Relaxed surfaces of BiPtSe (P213)

Miller indices refer to the conventional cell with roughly a = 6.5 Å. A slab's termination, or an adsorbate's site, needn't be the most stable one. Unless it was free, the lattice is the bulk crystal's, which may come from another functional.

A (100) slab (8 Bi, 8 Pt and 8 Se atoms), relaxed in RPBE:
24
Lattice="6.6041 0 0 0 6.6041 0 0 0 26.0648" pbc="T T F"
Bi 0.954 4.366 7.2
Se 2.48 0.995 7.368
Pt 3.352 3.336 8.139
Pt 0.233 0.2 8.306
Se 5.899 2.63 8.755
Bi 4.198 5.874 8.8
Bi 2.465 2.337 10.573
Se 0.854 5.635 10.636
Pt 6.559 3.24 11.348
Pt 3.24 6.379 11.449
Bi 5.78 0.693 12.191
Se 4.108 3.942 12.229
Se 2.496 0.64 13.835
Bi 0.824 3.995 13.874
Pt 3.364 3.076 14.616
Pt 0.045 6.542 14.717
Se 5.751 2.333 15.429
Bi 4.139 5.639 15.492
Bi 2.406 2.572 17.264
Se 0.705 5.932 17.309
Pt 6.371 3.502 17.759
Pt 3.252 0.034 17.925
Se 4.124 4.297 18.697
Bi 5.65 1.064 18.864

A (100) slab with H added as an adsorbate (8 Bi, 1 H, 8 Pt and 8 Se atoms), relaxed in RPBE with the first 16 atoms held:
25
Lattice="6.6041 0 0 0 6.6041 0 0 0 26.0648" pbc="T T F"
Bi 0.954 4.366 5.95
Se 2.48 0.995 6.118
Pt 3.352 3.336 6.889
Pt 0.233 0.2 7.056
Se 5.899 2.63 7.505
Bi 4.198 5.874 7.55
Bi 2.465 2.337 9.323
Se 0.854 5.635 9.386
Pt 6.559 3.24 10.098
Pt 3.24 6.379 10.199
Bi 5.78 0.693 10.941
Se 4.108 3.942 10.979
Se 2.496 0.64 12.585
Bi 0.824 3.995 12.624
Pt 3.364 3.076 13.366
Pt 0.045 6.542 13.467
Se 5.757 2.389 14.202
Bi 4.144 5.629 14.21
Bi 2.438 2.418 15.975
Se 0.731 5.812 15.999
Pt 6.42 3.252 16.602
Pt 3.252 6.483 16.681
Se 4.057 4.149 17.45
Bi 5.687 0.791 17.668
H 0.306 3.566 18.071
